Relaxed structures: amorphous Sb20Ge16Se64

A learned potential made each cell by melting and quenching, and DFT then relaxed it at 0 K.

A cell of the glass, with its volume free (16 Ge, 20 Sb and 64 Se atoms), relaxed in r2SCAN+rVV10:
100
Lattice="14.5565 0 0 0 14.5565 0 0 0 14.5565" pbc="T T T"
Se 9.924 9.445 0.817
Sb 12.57 8.493 0.95
Sb 6.503 3.604 1.148
Ge 4.553 11.124 1.063
Se 3.121 2.794 1.165
Se 5.428 6.106 1.197
Se 7.954 0.83 1.316
Sb 2.687 5.431 1.305
Se 2.481 12.242 1.384
Ge 10.816 11.487 1.494
Se 6.504 12.343 1.559
Sb 10.585 0.672 1.667
Se 14.42 4.674 1.653
Se 0.851 8.165 1.833
Se 13.062 10.923 1.914
Se 8.676 4.445 2.383
Se 4.862 9.228 2.415
Se 11.338 6.925 2.601
Sb 14.212 2.255 2.727
Sb 7.232 10.238 3.044
Se 5.414 2.789 3.438
Ge 13.019 5.467 3.418
Se 9.806 12.467 3.427
Ge 7.091 1.088 3.514
Se 2.932 5.606 3.866
Se 12.183 3.32 4.009
Ge 1.346 7.393 3.98
Se 7.532 7.378 4.319
Sb 0.885 10.877 4.439
Se 6.373 13.642 4.512
Se 2.291 13.105 4.576
Se 13.036 14.418 4.58
Sb 7.738 4.46 4.809
Se 1.286 2.239 4.856
Sb 11.848 12.091 5.059
Se 8.723 1.772 5.169
Se 14.062 6.582 5.244
Se 2.436 9.018 5.37
Ge 0.675 0.048 5.517
Se 6.909 10.802 5.617
Se 11.064 8.92 5.711
Se 10.107 5.174 5.834
Ge 9.299 7.387 5.987
Se 4.747 5.377 6.302
Sb 5.971 8.418 6.284
Se 4.849 1.368 6.684
Sb 7.13 0.194 6.759
Se 14.302 11.295 6.778
Se 10.166 12.974 6.828
Se 3.79 11.891 7.072
Sb 2.03 5.105 7.54
Se 12.373 1.632 7.931
Se 7.926 7.758 7.882
Se 0.918 14.555 7.915
Ge 1.6 12.28 7.955
Se 6.21 4.78 8.051
Se 14.247 8.457 8.348
Sb 11.773 9.253 8.294
Ge 4.996 2.812 8.54
Ge 11.3 14.174 8.547
Sb 10.274 2.838 8.904
Se 14.209 4.506 8.854
Se 2.744 3.121 9.119
Se 11.118 6.843 9.177
Se 2.609 6.974 9.253
Se 8.945 10.862 9.269
Ge 4.205 11.201 9.317
Ge 13.478 6.601 9.593
Se 5.388 9.147 9.7
Se 9.446 0.479 9.758
Se 12.527 12.659 9.901
Se 1.937 11.185 10.055
Se 6.206 1.672 10.27
Se 5.727 12.673 10.42
Se 8.018 5.296 10.458
Ge 7.009 10.678 10.642
Se 11.577 3.745 11.019
Sb 1.739 5.612 11.315
Sb 10.376 11.867 11.265
Se 14.372 1.709 11.358
Ge 6.777 3.574 11.544
Sb 9.477 8.296 11.508
Se 11.679 9.67 11.782
Se 14.049 6.867 11.883
Ge 9.685 4.698 12.071
Se 4.699 4.309 12.36
Se 3.115 14.125 12.588
Sb 12.35 0.627 12.673
Se 7.879 10.127 12.778
Se 2.82 7.41 12.962
Ge 1.163 0.764 13.052
Se 8.45 2.933 13.127
Sb 5.295 6.715 13.118
Se 4.386 10.607 13.316
Se 10.086 6.585 13.442
Sb 2.076 11.843 13.397
Se 1.592 2.943 13.863
Se 14.127 13.995 14.224
Se 11.627 2.387 14.541
Se 10.497 13.265 14.468

A cell of the glass, with its volume free (16 Ge, 20 Sb and 64 Se atoms), relaxed in r2SCAN+rVV10:
100
Lattice="14.577 0 0 0 14.577 0 0 0 14.577" pbc="T T T"
Se 2.189 9.411 0.27
Ge 2.413 0.715 0.417
Sb 12.677 13.192 0.541
Se 1.504 5.77 0.591
Se 13.082 10.62 0.804
Sb 4.236 12.262 0.941
Se 4.065 2.377 0.95
Sb 8.596 13.141 1.028
Se 7.608 6.969 1.234
Ge 0.822 3.651 1.442
Se 10.799 1.45 1.5
Ge 9.756 7.828 1.611
Ge 0.457 9.685 1.886
Se 1.978 13.505 1.858
Se 13.987 7.625 2.267
Se 9.517 10.131 2.325
Se 13.331 4.232 2.43
Se 4.801 10.261 2.552
Se 5.631 13.808 2.571
Sb 9.497 3.539 2.743
Se 4.932 5.351 3.029
Se 7.558 1.903 3.274
Se 2.063 3.05 3.363
Ge 6.871 6.585 3.422
Se 10.768 6.755 3.449
Ge 11.55 1.098 3.687
Sb 12.313 8.867 3.899
Se 13.845 0.649 4.045
Se 1.143 10.571 3.975
Ge 5.555 11.938 4.04
Se 2.135 6.774 4.175
Ge 8.534 9.836 4.506
Se 10.316 13.852 4.483
Sb 14.301 3.202 4.593
Sb 6.092 3.506 4.664
Se 8.146 5.162 4.842
Se 6.583 8.502 4.788
Se 10.971 3.064 4.901
Se 7.672 11.894 5.196
Ge 1.094 8.527 5.332
Se 3.866 11.868 5.683
Se 4.112 1.089 5.916
Se 13.139 11.604 5.958
Sb 3.863 6.705 6.145
Se 13.472 7.985 6.067
Se 10.116 9.007 6.175
Sb 11.935 13.861 6.504
Se 2.725 4.378 6.776
Se 2.365 8.537 7.333
Ge 11.479 10.676 7.351
Sb 4.163 13.658 7.543
Ge 4.258 2.731 7.655
Se 6.541 3.347 7.776
Se 10.182 12.52 7.979
Se 6.694 13.66 8.011
Se 0.467 2.123 8.069
Se 8.318 6.458 8.099
Se 12.966 5.386 8.219
Se 6.45 9.622 8.311
Se 11.04 2.327 8.717
Se 1.372 13.134 8.674
Se 12.444 9.367 9.153
Sb 0.585 4.449 9.301
Ge 6.573 11.719 9.394
Se 13.65 13.253 9.362
Se 4.565 6.185 9.451
Sb 8.549 8.635 9.489
Se 3.993 1.493 9.683
Sb 6.925 5.135 9.843
Sb 1.422 0.781 10.045
Ge 11.949 4.141 9.961
Sb 10.311 0.588 10.487
Se 7.931 1.653 10.901
Se 4.721 11.872 10.87
Se 8.423 11.921 10.852
Se 10.361 5.549 11.062
Se 11.754 10.461 11.124
Se 1.101 10.583 11.262
Ge 13.696 11.874 11.317
Se 13.742 3.593 11.389
Sb 4.89 7.927 11.364
Se 1.726 7.155 11.557
Se 7.495 7.585 11.654
Se 2.626 3.593 11.963
Sb 6.58 13.186 12.274
Se 11.112 1.693 12.749
Se 13.843 13.684 12.861
Se 3.452 14.573 12.921
Sb 4.683 2.314 12.992
Sb 0.351 8.848 13.048
Ge 8.795 2.039 13.081
Ge 2.673 5.62 13.137
Se 4.904 6.315 13.46
Sb 10.867 5.045 13.551
Se 10.487 12.522 13.876
Se 10.693 7.67 14.016
Se 8.409 4.174 14.051
Se 7.005 11.519 14.266
Se 7.462 0.711 14.544
Se 0.368 1.838 14.549

A cell of the glass, with its volume free (16 Ge, 20 Sb and 64 Se atoms), relaxed in r2SCAN+rVV10:
100
Lattice="14.3942 0 0 0 14.3942 0 0 0 14.3942" pbc="T T T"
Se 10.142 13.726 0.111
Ge 8.551 4.676 0.199
Se 2.559 13.58 0.159
Se 6.59 0.869 0.28
Se 14.352 1.985 0.34
Se 6.811 7.937 0.303
Sb 0.314 4.649 0.583
Se 11.193 7.184 0.722
Se 9.97 2.869 0.829
Ge 13.005 8.644 0.971
Ge 3.216 11.541 1.227
Ge 2.298 8.56 1.279
Sb 7.911 13.294 1.442
Se 9.079 10.406 1.93
Sb 11.926 13.271 1.964
Se 3.574 6.764 2.148
Sb 6.093 2.218 2.431
Se 8.383 5.701 2.379
Se 3.58 1.398 2.554
Se 1.592 10.404 2.613
Se 5.111 11.94 2.617
Se 12.294 1.347 2.822
Ge 9.971 3.958 2.935
Sb 10.955 7.366 3.28
Se 13.259 8.701 3.314
Se 11.99 4.956 3.666
Se 10.194 12.703 3.835
Ge 4.422 13.905 3.85
Se 1.183 4.014 4.18
Ge 2.741 5.83 4.206
Se 6.6 0.445 4.29
Se 9.173 2.587 4.675
Sb 7.449 9.641 4.69
Se 4.663 4.659 4.929
Sb 11.548 0.548 5.15
Sb 3.104 2.521 5.322
Se 13.609 13.244 5.276
Se 5.692 7.79 5.495
Se 2.926 13.525 5.489
Se 1.831 7.505 5.601
Sb 11.964 11.29 5.58
Sb 3.688 9.379 5.821
Se 9.502 8.921 6.146
Se 6.967 11.62 6.224
Se 12.972 2.497 6.292
Se 7.761 5.241 6.385
Se 12.41 6.861 6.479
Sb 10.173 4.18 6.651
Se 14.05 10.359 7.443
Se 10.698 12.539 7.502
Sb 14.174 5.227 7.595
Se 5.89 2.006 7.694
Se 2.07 2.823 7.921
Sb 8.885 10.667 8
Se 4.001 5.656 8.218
Ge 12.954 8.364 8.223
Se 9.602 2.141 8.309
Se 3.469 9.616 8.418
Ge 7.809 6.092 8.571
Sb 12.248 1.682 8.745
Sb 6.348 13.823 8.711
Ge 3.943 1.844 8.951
Se 0.434 13.549 8.966
Se 10.103 5.92 9.226
Ge 4.579 7.702 9.226
Se 6.949 8.21 9.198
Se 3.804 13.879 9.242
Se 12.82 4.074 9.538
Se 0.126 7.07 9.453
Se 11.157 9.19 9.453
Sb 13.075 11.528 9.656
Se 6.878 4.482 10.055
Se 6.067 11.291 10.189
Sb 2.71 5.054 10.45
Sb 9.379 3.822 10.651
Se 0.471 10.061 10.907
Se 7.474 0.284 10.976
Se 4.244 2.932 11.147
Se 0.83 2.069 11.174
Ge 0.851 14.02 11.216
Se 3.844 7.226 11.481
Se 9.801 11.636 11.611
Ge 7.529 12.392 11.571
Se 11.505 1.473 11.797
Se 9.321 9.43 12.241
Se 3.001 13.343 12.168
Sb 6.841 6.532 12.334
Se 13.468 13.271 12.583
Ge 13.328 2.557 12.673
Se 9.457 5.902 12.729
Se 13.185 4.901 12.882
Ge 2.562 2.16 13.116
Sb 0.352 11.075 13.269
Se 2.566 4.591 13.644
Se 6.344 4.369 13.785
Se 6.718 11.836 13.824
Se 0.547 7.75 14.23
Se 3.731 9.752 14.162
Se 12.35 10.534 14.158
Ge 8.114 9.823 14.276

A cell of the glass, with its volume free (16 Ge, 20 Sb and 64 Se atoms), relaxed in r2SCAN+rVV10:
100
Lattice="14.6764 0 0 0 14.6764 0 0 0 14.6764" pbc="T T T"
Se 10.69 3.149 0.033
Se 11.789 14.113 0.046
Se 1.138 13.195 0.152
Se 5.301 14.1 0.161
Se 9.14 6.125 0.309
Sb 7.885 13.837 0.291
Se 2.868 2.361 0.436
Se 6.352 3.393 0.635
Se 3.812 6.29 0.836
Ge 11.254 7.025 0.884
Se 0.027 9.404 0.892
Se 8.792 9.655 1.024
Se 11.134 9.442 1.091
Sb 14.001 14.573 1.52
Ge 0.704 11.523 1.746
Sb 5.028 1.439 1.779
Se 8.338 1.188 1.891
Se 0.479 6.087 1.923
Sb 3.787 9.311 2.29
Se 12.358 1.967 2.767
Sb 0.688 2.952 2.797
Ge 2.643 5.804 2.855
Se 11.459 5.893 3.019
Se 6.906 6.279 2.973
Se 13.589 12.41 2.994
Se 5.98 10.298 3.183
Se 2.519 11.271 3.312
Se 1.221 0.55 3.377
Se 10.365 13.019 3.526
Ge 8.473 14.414 3.74
Ge 13.683 6.103 3.816
Se 3.065 3.785 3.912
Sb 7.815 8.558 3.928
Se 6.264 13.547 4.231
Se 3.292 7.558 4.408
Se 14.125 8.178 4.878
Ge 12.393 2.471 5.056
Sb 5.548 6.072 5.116
Sb 11.647 9.078 5.071
Se 14.336 4.125 5.153
Se 8.765 1.07 5.693
Se 10.75 3.99 5.886
Se 8.609 11.071 5.901
Se 12.679 11.231 6.143
Ge 6.598 0.178 6.155
Sb 10.697 12.961 6.15
Se 6.926 7.867 6.293
Se 5.012 1.939 6.393
Se 12.672 0.705 6.522
Se 4.822 10.775 6.842
Sb 6.98 3.629 6.998
Se 11.083 7.875 7.278
Ge 7.004 11.443 7.551
Se 2.603 14.067 8.078
Se 6.729 13.72 8.232
Sb 11.081 3.036 8.31
Ge 3.59 11.929 8.501
Sb 13.001 9.018 8.594
Se 13.473 4.003 8.675
Se 6.036 5.221 8.831
Se 1.69 10.585 8.885
Se 7.912 2.162 8.957
Se 2.696 3.154 9.049
Se 13.83 13.444 9.123
Se 9.977 5.306 9.242
Sb 4.176 1.032 9.441
Se 7.809 10.21 9.435
Se 10.003 13.829 9.506
Se 11.283 10.484 9.9
Ge 7.965 4.345 9.982
Sb 14.272 2.158 10.291
Se 4.561 8.346 10.301
Se 12.907 7.169 10.461
Se 4.657 12.279 10.612
Sb 1.076 12.449 10.588
Ge 5.851 10.224 10.765
Sb 12.011 12.944 10.876
Se 11.901 1.655 11.402
Ge 2.579 3.19 11.434
Sb 8.322 13.094 11.363
Se 3.086 0.928 11.876
Se 9.267 8.024 11.874
Se 0.437 3.978 12.01
Sb 11.867 8.785 12.146
Se 14.182 10.912 12.093
Se 4.253 4.72 12.194
Se 7.715 4.211 12.288
Se 1.384 7.5 12.427
Sb 3.898 8.033 12.825
Se 8.566 0.536 12.873
Sb 10.226 4.949 12.888
Se 9.947 11.732 12.956
Se 6.353 10.434 13.116
Ge 8.627 9.769 13.291
Ge 1.002 9.614 13.407
Se 3.176 10.499 13.626
Ge 12.178 1.58 13.78
Se 12.793 6.594 13.874
Se 14.452 1.886 14.429
Ge 4.271 4.145 14.529

A cell of the glass, with its volume free (16 Ge, 20 Sb and 64 Se atoms), relaxed in r2SCAN+rVV10:
100
Lattice="14.503 0 0 0 14.503 0 0 0 14.503" pbc="T T T"
Se 5.959 8.418 0.051
Ge 3.797 7.509 0.301
Se 0.042 5.946 0.528
Se 1.943 8.92 0.688
Ge 3.042 1.092 0.844
Sb 14.172 3.373 0.817
Se 10.346 2.144 0.869
Ge 7.667 11.613 0.871
Se 5.419 1.466 0.975
Ge 9.258 4.262 1.135
Se 8.927 13.648 1.066
Se 12.488 8.763 1.223
Se 13.432 0.241 1.435
Ge 10.962 10.531 1.355
Se 2.139 3.107 1.613
Se 10.871 5.902 1.656
Se 5.532 11.918 1.785
Se 8.774 9.914 2.093
Se 3.853 6.158 2.236
Sb 14.443 12.463 2.244
Se 2.727 13.634 2.228
Sb 1.417 7.128 2.576
Se 7.491 4.333 2.749
Se 5.982 1.031 3.231
Ge 9.731 13.204 3.245
Se 11.663 11.77 3.292
Se 13.262 3.607 3.415
Ge 12.968 1.312 3.464
Se 10.556 0.863 4.122
Ge 6.203 11.635 4.06
Ge 4.005 14.486 4.063
Se 6.335 9.33 4.42
Se 2.485 9.292 4.452
Se 13.228 8.542 4.568
Sb 8.888 5.05 4.863
Se 8.151 12.777 4.94
Se 2.708 1.601 5.137
Se 9.768 8.41 5.117
Se 13.901 0.154 5.34
Sb 4.346 7.379 5.277
Se 2.807 5.112 5.406
Se 4.543 12.628 5.452
Se 8.111 2.69 5.827
Sb 4.603 3.293 5.795
Ge 0.618 8.921 5.852
Ge 11.688 0.044 6.2
Se 6.972 6.064 6.338
Se 11.769 5.47 6.714
Sb 11.68 8.091 6.84
Se 11.165 12.377 6.845
Sb 7.861 8.54 6.896
Se 1.232 7.082 7.261
Se 0.195 10.479 7.64
Se 2.114 13.574 7.572
Se 4.505 8.546 7.689
Se 11.494 1.778 7.791
Ge 9.115 2.15 7.866
Se 4.2 2.219 8.168
Sb 13.63 5.168 8.524
Se 7.81 0.266 8.564
Se 9.506 7.449 8.838
Sb 14.468 13.916 8.93
Ge 0.551 8.561 8.983
Se 8.266 11.306 9.218
Se 0.758 1.868 9.372
Sb 10.398 12.734 9.384
Sb 2.978 11.966 9.486
Se 2.148 5.432 9.719
Se 8.793 3.516 9.779
Se 13.169 7.412 9.821
Se 5.915 5.435 9.913
Sb 4.091 7.295 9.955
Se 11.737 10.555 10.158
Se 4.609 13.875 10.231
Sb 4.247 3.486 10.42
Ge 7.872 1.484 10.647
Se 12.247 4.16 10.587
Se 5.905 9.178 10.636
Sb 9.443 9.347 10.626
Se 2.035 8.933 10.788
Se 0.885 12.555 10.935
Ge 13.91 2.596 11.157
Se 6.079 2.088 11.973
Se 9.23 0.203 12.132
Sb 1.07 6.068 12.219
Se 12.857 0.879 12.424
Se 11.341 7.389 12.437
Se 1.114 3.451 12.614
Sb 10.656 2.296 12.753
Se 3.628 6.136 12.843
Ge 5.571 9.999 12.824
Sb 4.827 13.63 12.781
Se 7.509 11.407 12.996
Se 3.592 11.248 13.052
Se 2.551 0.41 13.163
Sb 12.813 9.517 13.197
Se 8.396 5.028 13.572
Se 11.029 11.379 13.657
Sb 9.589 7.277 14.346
Se 0.2 11.823 14.42

A cell of the glass, with its volume free (16 Ge, 20 Sb and 64 Se atoms), relaxed in r2SCAN+rVV10:
100
Lattice="14.5039 0 0 0 14.5039 0 0 0 14.5039" pbc="T T T"
Ge 7.493 9.473 0.144
Se 5.907 11.214 0.386
Se 7.258 0.419 0.589
Ge 1.919 4.617 0.742
Se 13.217 8.249 0.703
Se 12.401 12.13 0.701
Sb 9.499 1.756 1.019
Se 4.263 5.06 0.964
Se 7.014 7.331 1.045
Se 9.566 10.235 1.012
Se 1.201 2.4 1.167
Se 1.352 10.847 1.335
Ge 1.645 13.175 1.382
Se 3.864 13.531 2.217
Se 12.106 3.875 2.295
Se 10.218 14.224 2.544
Sb 4.951 1.505 2.596
Se 3.959 9.151 2.645
Se 1.162 5.546 2.813
Se 0.043 14.197 2.809
Se 10.081 6.936 2.861
Sb 13.222 6.85 2.902
Ge 5.975 7.982 3.09
Ge 14.496 3.22 3.264
Se 8.358 3.207 3.723
Se 0.201 8.697 4.141
Se 5.973 5.93 4.227
Se 7.354 9.529 4.25
Se 6.339 0.186 4.358
Sb 10.583 4.513 4.381
Se 3.479 2.57 4.545
Sb 9.17 0.884 4.592
Ge 9.427 8.333 4.621
Sb 4.104 10.909 4.614
Sb 1.911 14.123 4.676
Se 11.093 9.994 4.929
Se 1.644 11.534 5.065
Se 11.61 2.125 5.4
Se 11.776 13.184 5.692
Ge 0.374 7.305 6.007
Se 13.079 5.791 6.206
Se 3.862 8.8 6.153
Se 7.973 12.177 6.155
Se 0.314 0.853 6.404
Sb 5.099 1.722 6.38
Se 2.212 5.803 6.414
Sb 6.652 7.096 6.471
Ge 10.254 11.543 6.514
Se 9.283 7.037 6.57
Se 4.16 13.815 7.069
Ge 13.16 14.041 7.428
Sb 0.434 4.233 7.48
Se 6.342 4.689 7.496
Se 8.497 1.129 7.587
Ge 10.701 2.12 7.591
Se 0.307 8.91 7.771
Se 2.985 2.677 8.269
Se 10.463 4.32 8.416
Sb 4.123 10.069 8.376
Ge 7.773 11.549 8.441
Se 14.315 12.258 8.448
Ge 2.883 0.37 8.789
Se 6.652 9.48 8.871
Se 10.08 11.129 8.871
Ge 8.117 4.328 8.972
Se 12.154 0.966 9.053
Ge 1.118 7.61 9.513
Se 7.707 2.062 9.642
Se 3.664 7.748 9.649
Se 6.469 13.227 9.55
Se 0.412 5.415 9.865
Se 1.168 13.561 9.857
Se 8.211 5.879 10.738
Se 3.998 0.371 10.9
Se 4.725 4.359 11.191
Se 0.727 9.054 11.362
Se 3.841 11.217 11.551
Se 7.29 12.986 11.737
Se 12.69 13.049 11.704
Se 13.737 2.246 11.776
Sb 2.922 2.591 11.794
Ge 3.081 8.96 11.76
Sb 9.638 3.956 11.938
Se 7.348 9.144 12.271
Se 11.57 9.552 12.293
Se 11.621 5.556 12.501
Ge 6.02 11.108 12.532
Sb 6.597 1.84 13.02
Se 10.333 0.934 13.169
Sb 5.392 5.91 13.222
Sb 10.737 11.872 13.2
Se 0.893 5.494 13.311
Sb 12.957 0.402 13.516
Se 1.301 13.674 13.59
Sb 13.337 3.904 13.707
Se 3.491 7.769 13.682
Sb 14.399 11.405 13.667
Se 4.196 1.741 13.93
Se 7.897 4.03 14.002
Sb 10.787 8.1 14.333
